Relaxed structures from a DFT study of H at the Σ7 (321)[-111] symmetric tilt grain boundary in fcc Cu

They can include metastable forms and reference structures, such as a clean host or a free molecule. Learned potentials proposed many of the starting structures, and made any amorphous part.

A periodic cell (200 Cu and 1 H atoms), relaxed in r2SCAN with the first 32 atoms held:
201
Lattice="8.2576 -3.8621 0 8.2576 7.7243 0 0 0 24.3917" pbc="T T T"
Cu 5.228 -0.902 0.662
Cu 3.164 2.96 0.662
Cu 9.357 2.96 0.662
Cu 7.293 6.822 0.662
Cu 3.298 0.558 1.048
Cu 9.491 0.558 1.048
Cu 7.427 4.42 1.048
Cu 13.62 4.42 1.048
Cu 9.492 -2.159 1.667
Cu 7.427 1.703 1.667
Cu 13.621 1.704 1.667
Cu 11.556 5.566 1.667
Cu 7.43 -0.774 1.836
Cu 5.365 3.088 1.836
Cu 11.559 3.088 1.836
Cu 9.494 6.95 1.836
Cu 4.968 -0.919 22.712
Cu 11.162 -0.919 22.712
Cu 9.097 2.943 22.712
Cu 15.29 2.943 22.712
Cu 6.919 -2.384 23.582
Cu 4.854 1.478 23.582
Cu 11.048 1.478 23.582
Cu 8.983 5.34 23.582
Cu 0.879 0.191 23.867
Cu 7.073 0.191 23.867
Cu 5.008 4.053 23.867
Cu 11.202 4.053 23.867
Cu 2.865 -1.233 23.986
Cu 9.059 -1.233 23.986
Cu 6.994 2.629 23.986
Cu 13.188 2.629 23.986
Cu 7.431 -3.18 2.497
Cu 5.366 0.683 2.497
Cu 11.56 0.682 2.497
Cu 9.495 4.545 2.496
Cu 5.385 -1.781 3.005
Cu 3.321 2.081 3.006
Cu 9.514 2.08 3.006
Cu 7.45 5.942 3.005
Cu 3.286 -0.414 3.413
Cu 9.481 -0.414 3.415
Cu 7.415 3.447 3.414
Cu 13.608 3.447 3.414
Cu 1.236 0.917 3.947
Cu 7.43 0.917 3.945
Cu 5.365 4.777 3.947
Cu 11.557 4.778 3.945
Cu 7.439 -1.533 4.374
Cu 5.374 2.328 4.378
Cu 11.567 2.327 4.377
Cu 9.502 6.191 4.377
Cu 5.357 -0.144 4.886
Cu 11.551 -0.145 4.888
Cu 9.486 3.716 4.883
Cu 15.679 3.715 4.884
Cu 3.3 1.228 5.368
Cu 9.493 1.227 5.368
Cu 7.429 5.088 5.367
Cu 13.621 5.09 5.362
Cu 3.295 -1.258 5.809
Cu 9.489 -1.257 5.812
Cu 7.424 2.603 5.814
Cu 13.617 2.602 5.81
Cu 1.234 0.108 6.313
Cu 7.427 0.109 6.308
Cu 5.363 3.969 6.314
Cu 11.557 3.97 6.309
Cu 7.42 -2.362 6.788
Cu 5.356 1.503 6.802
Cu 11.549 1.502 6.801
Cu 9.485 5.362 6.794
Cu 5.357 -0.966 7.257
Cu 3.296 2.899 7.263
Cu 9.49 2.899 7.258
Cu 7.422 6.756 7.259
Cu 13.62 4.253 7.743
Cu 3.299 0.39 7.751
Cu 9.491 0.393 7.755
Cu 7.426 4.25 7.752
Cu 9.48 -2.1 8.182
Cu 7.419 1.763 8.187
Cu 13.61 1.762 8.184
Cu 11.549 5.626 8.181
Cu 7.423 -0.729 8.691
Cu 5.363 3.136 8.717
Cu 11.559 3.14 8.704
Cu 9.492 6.991 8.7
Cu 7.4 -3.17 9.23
Cu 5.333 0.697 9.25
Cu 9.461 4.564 9.241
Cu 11.531 0.706 9.255
Cu 5.37 -1.769 9.597
Cu 3.306 2.092 9.593
Cu 9.507 2.104 9.595
Cu 7.437 5.953 9.595
Cu 3.281 -0.502 10.125
Cu 9.495 -0.506 10.114
Cu 7.42 3.362 10.136
Cu 13.61 3.364 10.115
Cu 1.216 0.898 10.507
Cu 7.404 0.929 10.505
Cu 5.36 4.785 10.518
Cu 11.528 4.782 10.511
Cu 7.475 -1.556 11.305
Cu 5.467 2.372 11.395
Cu 11.682 2.4 11.4
Cu 9.592 6.243 11.399
Cu 5.27 -0.201 11.683
Cu 11.55 -0.189 11.664
Cu 9.437 3.67 11.674
Cu 15.617 3.665 11.674
H 8.299 -0.059 11.75
Cu 3.3 1.242 11.784
Cu 9.58 1.247 11.802
Cu 7.455 5.1 11.792
Cu 13.606 5.079 11.789
Cu 0.965 0.886 12.857
Cu 7.134 0.911 12.878
Cu 5.112 4.775 12.866
Cu 11.289 4.759 12.862
Cu 2.908 -0.56 13.242
Cu 7.036 3.307 13.242
Cu 9.093 -0.562 13.283
Cu 13.228 3.308 13.268
Cu 4.972 -1.699 13.868
Cu 2.9 2.16 13.866
Cu 9.098 2.174 13.876
Cu 7.038 6.029 13.868
Cu 7.032 -3.08 14.038
Cu 4.955 0.776 14.044
Cu 11.159 0.779 14.028
Cu 9.094 4.644 14.038
Cu 7.017 -0.678 14.731
Cu 4.963 3.184 14.697
Cu 11.158 3.184 14.709
Cu 9.097 7.044 14.706
Cu 9.069 -2.082 15.211
Cu 7.008 1.785 15.21
Cu 13.202 1.782 15.213
Cu 11.139 5.646 15.207
Cu 2.913 0.416 15.617
Cu 9.105 0.421 15.619
Cu 7.043 4.279 15.614
Cu 13.238 4.282 15.621
Cu 11.156 -0.914 16.147
Cu 15.286 2.949 16.149
Cu 4.958 -0.916 16.156
Cu 9.092 2.951 16.157
Cu 7.017 -2.329 16.59
Cu 4.951 1.536 16.58
Cu 11.147 1.535 16.581
Cu 9.084 5.398 16.581
Cu 0.84 0.146 17.091
Cu 7.031 0.149 17.101
Cu 4.969 4.007 17.089
Cu 11.163 4.01 17.092
Cu 2.895 -1.226 17.572
Cu 9.09 -1.224 17.571
Cu 7.025 2.637 17.569
Cu 13.22 2.637 17.57
Cu 2.899 1.26 18.013
Cu 9.094 1.26 18.015
Cu 7.03 5.122 18.012
Cu 13.222 5.121 18.019
Cu 4.959 -0.105 18.519
Cu 11.155 -0.106 18.515
Cu 9.09 3.757 18.519
Cu 15.282 3.754 18.518
Cu 7.032 -1.5 19.006
Cu 4.967 2.361 19.002
Cu 11.161 2.362 19.002
Cu 9.096 6.224 19.002
Cu 9.091 -2.896 19.464
Cu 7.027 0.968 19.468
Cu 13.221 0.966 19.462
Cu 11.155 4.828 19.466
Cu 2.895 -0.388 19.954
Cu 9.09 -0.388 19.954
Cu 7.025 3.474 19.953
Cu 13.218 3.474 19.955
Cu 4.967 -1.763 20.386
Cu 2.904 2.099 20.384
Cu 9.097 2.099 20.385
Cu 7.032 5.96 20.385
Cu 7.021 -3.134 20.914
Cu 4.957 0.728 20.914
Cu 11.151 0.728 20.913
Cu 9.086 4.591 20.914
Cu 7.048 -0.699 21.448
Cu 4.984 3.163 21.447
Cu 11.177 3.162 21.448
Cu 9.112 7.025 21.448
Cu 9.078 -2.093 21.795
Cu 7.013 1.77 21.796
Cu 13.206 1.769 21.795
Cu 11.142 5.632 21.796
Cu 2.9 0.501 22.33
Cu 9.094 0.501 22.33
Cu 7.029 4.362 22.329
Cu 13.222 4.363 22.331

A periodic cell (199 Cu and 1 H atoms), relaxed in r2SCAN with the first 32 atoms held:
200
Lattice="8.2576 -3.8621 0 8.2576 7.7243 0 0 0 24.3917" pbc="T T T"
Cu 5.228 -0.902 0.662
Cu 3.164 2.96 0.662
Cu 9.357 2.96 0.662
Cu 7.293 6.822 0.662
Cu 3.298 0.558 1.048
Cu 9.491 0.558 1.048
Cu 7.427 4.42 1.048
Cu 13.62 4.42 1.048
Cu 9.492 -2.159 1.667
Cu 7.427 1.703 1.667
Cu 13.621 1.704 1.667
Cu 11.556 5.566 1.667
Cu 7.43 -0.774 1.836
Cu 5.365 3.088 1.836
Cu 11.559 3.088 1.836
Cu 9.494 6.95 1.836
Cu 4.968 -0.919 22.712
Cu 11.162 -0.919 22.712
Cu 9.097 2.943 22.712
Cu 15.29 2.943 22.712
Cu 6.919 -2.384 23.582
Cu 4.854 1.478 23.582
Cu 11.048 1.478 23.582
Cu 8.983 5.34 23.582
Cu 0.879 0.191 23.867
Cu 7.073 0.191 23.867
Cu 5.008 4.053 23.867
Cu 11.202 4.053 23.867
Cu 2.865 -1.233 23.986
Cu 9.059 -1.233 23.986
Cu 6.994 2.629 23.986
Cu 13.188 2.629 23.986
Cu 7.425 -3.176 2.505
Cu 5.361 0.683 2.506
Cu 11.551 0.685 2.501
Cu 9.489 4.545 2.51
Cu 5.375 -1.778 3.014
Cu 3.311 2.084 3.011
Cu 9.502 2.082 3.018
Cu 7.44 5.947 3.009
Cu 3.271 -0.411 3.422
Cu 9.464 -0.41 3.425
Cu 7.401 3.45 3.424
Cu 13.592 3.452 3.42
Cu 1.218 0.928 3.96
Cu 7.414 0.925 3.962
Cu 5.346 4.785 3.952
Cu 11.537 4.785 3.96
Cu 7.417 -1.523 4.393
Cu 5.355 2.334 4.388
Cu 11.544 2.335 4.387
Cu 9.479 6.199 4.393
Cu 5.334 -0.137 4.903
Cu 11.523 -0.137 4.893
Cu 9.458 3.719 4.911
Cu 15.653 3.728 4.896
Cu 3.274 1.237 5.379
Cu 9.465 1.236 5.402
Cu 7.398 5.1 5.373
Cu 13.589 5.098 5.383
Cu 3.26 -1.248 5.83
Cu 9.456 -1.241 5.839
Cu 7.395 2.614 5.838
Cu 13.582 2.614 5.821
Cu 1.198 0.128 6.335
Cu 7.399 0.123 6.343
Cu 5.326 3.981 6.321
Cu 11.513 3.975 6.334
Cu 7.376 -2.345 6.819
Cu 5.322 1.514 6.822
Cu 11.509 1.511 6.814
Cu 9.441 5.371 6.817
Cu 5.315 -0.949 7.28
Cu 3.254 2.914 7.268
Cu 9.446 2.898 7.32
Cu 7.376 6.776 7.267
Cu 3.248 0.411 7.776
Cu 9.452 0.413 7.831
Cu 7.376 4.27 7.759
Cu 13.563 4.26 7.774
Cu 9.424 -2.063 8.22
Cu 7.387 1.784 8.223
Cu 13.557 1.778 8.196
Cu 11.492 5.636 8.203
Cu 7.379 -0.704 8.74
Cu 11.49 3.135 8.742
Cu 5.311 3.157 8.723
Cu 9.433 7.009 8.725
Cu 7.329 -3.146 9.261
Cu 5.269 0.73 9.275
Cu 11.477 0.723 9.276
Cu 9.397 4.564 9.268
Cu 5.307 -1.743 9.606
Cu 3.233 2.142 9.602
Cu 7.366 5.978 9.595
Cu 9.477 2.084 9.771
Cu 3.22 -0.485 10.149
Cu 7.358 3.385 10.143
Cu 13.526 3.357 10.163
Cu 9.444 -0.421 10.268
Cu 1.151 0.935 10.517
Cu 7.348 0.973 10.53
Cu 5.274 4.8 10.534
Cu 11.468 4.782 10.525
Cu 7.439 -1.498 11.389
Cu 5.424 2.406 11.448
Cu 9.543 6.269 11.43
Cu 11.526 2.375 11.518
Cu 5.211 -0.168 11.692
Cu 11.464 -0.124 11.709
H 8.313 0.03 11.675
Cu 9.37 3.684 11.679
Cu 15.582 3.695 11.687
Cu 3.242 1.289 11.772
Cu 7.394 5.124 11.775
Cu 13.572 5.111 11.781
Cu 9.214 -2.939 12.863
Cu 7.129 0.877 12.867
Cu 5.124 4.741 12.878
Cu 11.278 4.745 12.861
Cu 9.233 -0.444 13.08
Cu 2.927 -0.554 13.211
Cu 7.103 3.284 13.21
Cu 13.253 3.286 13.222
Cu 9.225 2.075 13.596
Cu 4.986 -1.705 13.867
Cu 2.926 2.169 13.872
Cu 7.065 6.01 13.872
Cu 9.109 4.586 14.044
Cu 7.034 -3.108 14.054
Cu 11.243 0.748 14.095
Cu 4.972 0.762 14.061
Cu 7.071 -0.701 14.681
Cu 11.188 3.146 14.664
Cu 5.022 3.158 14.703
Cu 9.124 7.031 14.677
Cu 9.097 -2.06 15.165
Cu 7.078 1.768 15.158
Cu 13.247 1.78 15.215
Cu 11.157 5.633 15.189
Cu 9.158 0.418 15.521
Cu 2.935 0.407 15.604
Cu 7.068 4.266 15.609
Cu 13.251 4.266 15.608
Cu 9.126 2.91 16.041
Cu 4.989 -0.929 16.143
Cu 15.313 2.94 16.148
Cu 11.19 -0.929 16.154
Cu 7.044 -2.336 16.568
Cu 4.994 1.521 16.567
Cu 11.18 1.525 16.579
Cu 9.104 5.378 16.558
Cu 0.866 0.145 17.064
Cu 7.071 0.14 17.058
Cu 4.995 3.998 17.088
Cu 11.177 3.99 17.063
Cu 9.115 -1.226 17.541
Cu 7.06 2.625 17.532
Cu 2.915 -1.239 17.554
Cu 13.242 2.631 17.569
Cu 2.925 1.248 18.005
Cu 9.121 1.252 17.969
Cu 7.05 5.114 18.007
Cu 13.239 5.11 18.005
Cu 4.984 -0.116 18.503
Cu 11.174 -0.115 18.512
Cu 9.109 3.736 18.472
Cu 15.304 3.751 18.51
Cu 7.051 -1.504 18.985
Cu 4.99 2.353 18.989
Cu 11.179 2.354 18.994
Cu 9.113 6.215 18.981
Cu 9.11 -2.899 19.448
Cu 7.05 0.963 19.442
Cu 11.168 4.817 19.449
Cu 13.237 0.959 19.461
Cu 2.909 -0.397 19.943
Cu 9.104 -0.391 19.937
Cu 7.042 3.466 19.933
Cu 13.231 3.469 19.951
Cu 4.98 -1.769 20.377
Cu 2.919 2.093 20.378
Cu 9.111 2.094 20.366
Cu 7.046 5.956 20.379
Cu 7.034 -3.136 20.905
Cu 4.971 0.721 20.902
Cu 11.161 0.723 20.908
Cu 9.097 4.581 20.891
Cu 7.055 -0.701 21.438
Cu 4.992 3.157 21.443
Cu 11.182 3.158 21.445
Cu 9.118 7.02 21.439
Cu 9.086 -2.093 21.788
Cu 7.024 1.769 21.785
Cu 13.214 1.766 21.793
Cu 11.147 5.628 21.789
Cu 2.906 0.497 22.321
Cu 9.098 0.499 22.32
Cu 7.037 4.358 22.318
Cu 13.227 4.362 22.325

A periodic cell (200 Cu and 1 H atoms), relaxed in r2SCAN with the first 32 atoms held:
201
Lattice="8.2576 -3.8621 0 8.2576 7.7243 0 0 0 24.3917" pbc="T T T"
Cu 5.228 -0.902 0.662
Cu 3.164 2.96 0.662
Cu 9.357 2.96 0.662
Cu 7.293 6.822 0.662
Cu 3.298 0.558 1.048
Cu 9.491 0.558 1.048
Cu 7.427 4.42 1.048
Cu 13.62 4.42 1.048
Cu 9.492 -2.159 1.667
Cu 7.427 1.703 1.667
Cu 13.621 1.704 1.667
Cu 11.556 5.566 1.667
Cu 7.43 -0.774 1.836
Cu 5.365 3.088 1.836
Cu 11.559 3.088 1.836
Cu 9.494 6.95 1.836
Cu 4.968 -0.919 22.712
Cu 11.162 -0.919 22.712
Cu 9.097 2.943 22.712
Cu 15.29 2.943 22.712
Cu 6.919 -2.384 23.582
Cu 4.854 1.478 23.582
Cu 11.048 1.478 23.582
Cu 8.983 5.34 23.582
Cu 0.879 0.191 23.867
Cu 7.073 0.191 23.867
Cu 5.008 4.053 23.867
Cu 11.202 4.053 23.867
Cu 2.865 -1.233 23.986
Cu 9.059 -1.233 23.986
Cu 6.994 2.629 23.986
Cu 13.188 2.629 23.986
Cu 7.43 -3.18 2.498
Cu 5.365 0.683 2.497
Cu 11.559 0.682 2.498
Cu 9.495 4.545 2.496
Cu 5.384 -1.782 3.006
Cu 3.319 2.082 3.006
Cu 9.513 2.081 3.005
Cu 7.449 5.943 3.006
Cu 3.285 -0.413 3.413
Cu 9.478 -0.414 3.414
Cu 7.414 3.449 3.413
Cu 13.607 3.447 3.415
Cu 1.234 0.916 3.945
Cu 7.427 0.917 3.946
Cu 5.363 4.78 3.948
Cu 11.557 4.778 3.946
Cu 7.436 -1.534 4.377
Cu 5.371 2.33 4.376
Cu 11.566 2.329 4.379
Cu 9.501 6.191 4.377
Cu 5.354 -0.144 4.885
Cu 11.548 -0.144 4.888
Cu 9.484 3.719 4.883
Cu 15.677 3.716 4.888
Cu 3.296 1.229 5.366
Cu 9.49 1.228 5.364
Cu 7.426 5.09 5.367
Cu 13.619 5.089 5.367
Cu 3.292 -1.258 5.808
Cu 9.485 -1.26 5.809
Cu 7.42 2.605 5.809
Cu 13.614 2.605 5.814
Cu 1.23 0.108 6.312
Cu 7.423 0.108 6.309
Cu 5.359 3.972 6.315
Cu 11.554 3.97 6.315
Cu 7.416 -2.362 6.798
Cu 5.35 1.504 6.795
Cu 11.545 1.503 6.802
Cu 9.481 5.365 6.799
Cu 5.357 -0.964 7.258
Cu 3.291 2.899 7.263
Cu 9.484 2.9 7.25
Cu 7.42 6.759 7.264
Cu 3.293 0.391 7.745
Cu 9.485 0.386 7.742
Cu 7.422 4.253 7.752
Cu 13.615 4.253 7.755
Cu 9.476 -2.1 8.183
Cu 7.407 1.764 8.177
Cu 13.606 1.765 8.188
Cu 11.545 5.63 8.179
Cu 7.423 -0.727 8.705
Cu 5.357 3.137 8.713
Cu 11.549 3.138 8.716
Cu 9.487 6.998 8.708
Cu 7.395 -3.16 9.25
Cu 5.328 0.703 9.241
Cu 11.519 0.698 9.25
Cu 9.464 4.564 9.245
Cu 5.371 -1.762 9.594
Cu 3.3 2.092 9.593
Cu 9.478 2.087 9.564
Cu 7.432 5.957 9.598
Cu 3.283 -0.494 10.118
Cu 9.473 -0.507 10.124
Cu 7.409 3.363 10.13
Cu 13.609 3.362 10.135
Cu 1.212 0.914 10.514
Cu 7.396 0.916 10.509
Cu 5.341 4.779 10.52
Cu 11.55 4.799 10.511
Cu 11.663 2.373 11.34
Cu 7.528 -1.47 11.4
Cu 5.46 2.38 11.395
Cu 9.596 6.25 11.399
Cu 9.441 3.703 11.646
Cu 5.3 -0.189 11.67
Cu 11.503 -0.208 11.676
Cu 15.632 3.676 11.672
Cu 3.313 1.226 11.784
Cu 9.487 1.216 11.763
Cu 7.449 5.097 11.79
Cu 13.647 5.101 11.787
H 10.273 2.494 12.561
Cu 0.968 0.894 12.859
Cu 7.152 0.891 12.86
Cu 5.091 4.762 12.864
Cu 11.304 4.8 12.866
Cu 9.096 -0.569 13.249
Cu 7.025 3.303 13.248
Cu 13.234 3.309 13.239
Cu 2.907 -0.542 13.265
Cu 4.976 -1.697 13.866
Cu 2.905 2.149 13.866
Cu 9.096 2.15 13.877
Cu 7.034 6.026 13.864
Cu 7.035 -3.083 14.034
Cu 4.967 0.774 14.043
Cu 11.17 0.74 14.089
Cu 9.088 4.653 14.054
Cu 7.032 -0.681 14.707
Cu 4.966 3.176 14.704
Cu 11.173 3.193 14.725
Cu 9.094 7.05 14.708
Cu 9.076 -2.081 15.211
Cu 7.014 1.782 15.207
Cu 13.207 1.784 15.205
Cu 11.141 5.648 15.214
Cu 2.917 0.417 15.626
Cu 9.107 0.412 15.623
Cu 7.045 4.277 15.614
Cu 13.244 4.281 15.614
Cu 15.289 2.946 16.148
Cu 4.967 -0.915 16.151
Cu 11.159 -0.923 16.155
Cu 9.095 2.947 16.15
Cu 7.022 -2.329 16.582
Cu 4.96 1.534 16.583
Cu 11.149 1.534 16.584
Cu 9.085 5.398 16.585
Cu 0.843 0.145 17.095
Cu 7.037 0.145 17.094
Cu 4.972 4.008 17.09
Cu 11.166 4.011 17.099
Cu 2.901 -1.225 17.574
Cu 9.094 -1.227 17.572
Cu 7.029 2.636 17.571
Cu 13.223 2.637 17.569
Cu 2.905 1.258 18.019
Cu 9.096 1.258 18.018
Cu 7.033 5.12 18.013
Cu 13.227 5.121 18.014
Cu 4.964 -0.107 18.518
Cu 11.157 -0.107 18.517
Cu 9.092 3.754 18.517
Cu 15.285 3.755 18.516
Cu 7.035 -1.502 19.003
Cu 4.97 2.361 19.003
Cu 11.163 2.361 19.002
Cu 9.099 6.222 19.005
Cu 9.095 -2.897 19.465
Cu 7.029 0.966 19.466
Cu 13.223 0.966 19.463
Cu 11.159 4.828 19.467
Cu 2.898 -0.389 19.957
Cu 9.091 -0.39 19.956
Cu 7.026 3.474 19.955
Cu 13.22 3.474 19.953
Cu 4.97 -1.764 20.385
Cu 2.906 2.099 20.386
Cu 9.099 2.098 20.386
Cu 7.034 5.96 20.384
Cu 7.024 -3.135 20.913
Cu 4.959 0.728 20.914
Cu 11.152 0.727 20.913
Cu 9.087 4.589 20.913
Cu 7.049 -0.7 21.448
Cu 4.985 3.162 21.449
Cu 11.178 3.162 21.448
Cu 9.113 7.024 21.45
Cu 9.078 -2.094 21.797
Cu 7.014 1.769 21.796
Cu 13.208 1.769 21.795
Cu 11.143 5.63 21.797
Cu 2.901 0.501 22.331
Cu 9.094 0.501 22.33
Cu 7.03 4.363 22.331
Cu 13.223 4.363 22.33

A periodic cell (200 Cu and 1 H atoms), relaxed in r2SCAN with the first 32 atoms held:
201
Lattice="8.2576 -3.8621 0 8.2576 7.7243 0 0 0 24.3917" pbc="T T T"
Cu 5.228 -0.902 0.662
Cu 3.164 2.96 0.662
Cu 9.357 2.96 0.662
Cu 7.293 6.822 0.662
Cu 3.298 0.558 1.048
Cu 9.491 0.558 1.048
Cu 7.427 4.42 1.048
Cu 13.62 4.42 1.048
Cu 9.492 -2.159 1.667
Cu 7.427 1.703 1.667
Cu 13.621 1.704 1.667
Cu 11.556 5.566 1.667
Cu 7.43 -0.774 1.836
Cu 5.365 3.088 1.836
Cu 11.559 3.088 1.836
Cu 9.494 6.95 1.836
Cu 4.968 -0.919 22.712
Cu 11.162 -0.919 22.712
Cu 9.097 2.943 22.712
Cu 15.29 2.943 22.712
Cu 6.919 -2.384 23.582
Cu 4.854 1.478 23.582
Cu 11.048 1.478 23.582
Cu 8.983 5.34 23.582
Cu 0.879 0.191 23.867
Cu 7.073 0.191 23.867
Cu 5.008 4.053 23.867
Cu 11.202 4.053 23.867
Cu 2.865 -1.233 23.986
Cu 9.059 -1.233 23.986
Cu 6.994 2.629 23.986
Cu 13.188 2.629 23.986
Cu 7.43 -3.179 2.497
Cu 5.365 0.683 2.498
Cu 11.558 0.683 2.497
Cu 9.494 4.545 2.498
Cu 5.384 -1.78 3.006
Cu 3.319 2.082 3.006
Cu 9.512 2.081 3.005
Cu 7.448 5.944 3.006
Cu 3.284 -0.413 3.415
Cu 9.477 -0.413 3.414
Cu 7.413 3.449 3.413
Cu 13.606 3.449 3.414
Cu 1.234 0.919 3.947
Cu 7.426 0.917 3.947
Cu 5.362 4.78 3.947
Cu 11.555 4.782 3.947
Cu 7.435 -1.531 4.377
Cu 5.371 2.33 4.378
Cu 11.563 2.332 4.377
Cu 9.499 6.194 4.377
Cu 5.353 -0.142 4.887
Cu 11.546 -0.142 4.886
Cu 9.481 3.719 4.884
Cu 15.675 3.72 4.886
Cu 3.295 1.231 5.369
Cu 9.488 1.231 5.365
Cu 7.424 5.093 5.366
Cu 13.617 5.093 5.366
Cu 3.291 -1.254 5.812
Cu 9.483 -1.254 5.81
Cu 7.418 2.606 5.809
Cu 13.612 2.606 5.81
Cu 1.228 0.112 6.313
Cu 7.421 0.11 6.315
Cu 5.356 3.973 6.313
Cu 11.55 3.974 6.312
Cu 7.414 -2.356 6.797
Cu 5.349 1.506 6.8
Cu 11.542 1.507 6.798
Cu 9.479 5.367 6.796
Cu 5.353 -0.961 7.262
Cu 3.289 2.903 7.263
Cu 9.481 2.903 7.257
Cu 7.416 6.763 7.259
Cu 9.483 0.396 7.748
Cu 7.417 4.254 7.747
Cu 13.612 4.257 7.748
Cu 3.29 0.395 7.755
Cu 9.476 -2.091 8.18
Cu 7.408 1.769 8.182
Cu 13.601 1.769 8.182
Cu 11.541 5.631 8.185
Cu 7.42 -0.722 8.714
Cu 5.355 3.142 8.712
Cu 11.546 3.143 8.708
Cu 9.482 6.997 8.704
Cu 7.393 -3.162 9.241
Cu 5.326 0.708 9.249
Cu 11.519 0.71 9.248
Cu 9.449 4.57 9.242
Cu 5.364 -1.763 9.598
Cu 3.301 2.103 9.597
Cu 9.489 2.106 9.587
Cu 7.42 5.958 9.589
Cu 3.28 -0.499 10.129
Cu 9.478 -0.49 10.122
Cu 7.405 3.365 10.126
Cu 13.593 3.371 10.122
Cu 1.219 0.918 10.497
Cu 7.403 0.929 10.514
Cu 5.333 4.79 10.516
Cu 11.512 4.786 10.512
Cu 7.496 -1.483 11.318
Cu 5.453 2.395 11.402
Cu 11.653 2.395 11.398
Cu 9.576 6.261 11.403
Cu 5.298 -0.18 11.674
Cu 11.486 -0.185 11.678
Cu 9.427 3.686 11.669
Cu 15.595 3.657 11.659
Cu 3.307 1.237 11.786
Cu 9.506 1.255 11.774
Cu 7.436 5.095 11.78
Cu 13.596 5.1 11.784
Cu 0.974 0.872 12.854
Cu 7.152 0.931 12.856
Cu 11.284 4.75 12.863
Cu 5.095 4.755 12.86
H 7.973 -1.816 13.06
Cu 2.901 -0.564 13.239
Cu 9.121 -0.533 13.24
Cu 13.232 3.296 13.242
Cu 7.043 3.319 13.256
Cu 4.951 -1.707 13.873
Cu 9.102 2.147 13.867
Cu 2.922 2.155 13.87
Cu 7.041 6.013 13.864
Cu 4.969 0.766 14.04
Cu 11.161 0.767 14.043
Cu 9.098 4.621 14.048
Cu 7.013 -3.109 14.065
Cu 7.022 -0.671 14.713
Cu 4.977 3.178 14.704
Cu 11.164 3.172 14.703
Cu 9.102 7.025 14.71
Cu 9.094 -2.085 15.23
Cu 7.016 1.781 15.21
Cu 13.206 1.776 15.207
Cu 11.137 5.634 15.211
Cu 2.92 0.407 15.612
Cu 9.114 0.415 15.625
Cu 7.05 4.276 15.622
Cu 13.241 4.273 15.618
Cu 11.165 -0.917 16.149
Cu 15.291 2.942 16.148
Cu 4.968 -0.922 16.151
Cu 9.099 2.943 16.15
Cu 7.023 -2.33 16.587
Cu 4.958 1.531 16.58
Cu 11.154 1.532 16.584
Cu 9.088 5.389 16.591
Cu 0.844 0.14 17.093
Cu 7.04 0.143 17.094
Cu 4.975 4.004 17.092
Cu 11.17 4.004 17.092
Cu 2.903 -1.23 17.569
Cu 9.096 -1.227 17.576
Cu 7.031 2.632 17.571
Cu 13.226 2.633 17.57
Cu 2.905 1.255 18.012
Cu 9.1 1.258 18.018
Cu 7.033 5.119 18.015
Cu 13.226 5.117 18.018
Cu 4.966 -0.11 18.516
Cu 11.159 -0.109 18.517
Cu 9.095 3.752 18.518
Cu 15.286 3.752 18.518
Cu 7.036 -1.504 19.005
Cu 4.971 2.358 19.002
Cu 11.167 2.359 19.003
Cu 9.101 6.221 19.004
Cu 9.095 -2.899 19.466
Cu 7.031 0.964 19.465
Cu 13.224 0.963 19.465
Cu 11.158 4.825 19.465
Cu 2.899 -0.391 19.953
Cu 9.093 -0.39 19.956
Cu 7.029 3.472 19.953
Cu 13.221 3.472 19.956
Cu 4.971 -1.766 20.386
Cu 2.907 2.096 20.384
Cu 9.1 2.097 20.386
Cu 7.035 5.959 20.386
Cu 7.024 -3.136 20.915
Cu 4.959 0.726 20.913
Cu 11.153 0.726 20.913
Cu 9.088 4.589 20.914
Cu 7.05 -0.7 21.45
Cu 4.985 3.162 21.448
Cu 11.179 3.161 21.449
Cu 9.115 7.023 21.45
Cu 9.08 -2.094 21.796
Cu 7.014 1.769 21.795
Cu 13.208 1.768 21.796
Cu 11.144 5.63 21.796
Cu 2.902 0.501 22.33
Cu 9.094 0.501 22.331
Cu 7.029 4.362 22.33
Cu 13.223 4.363 22.331
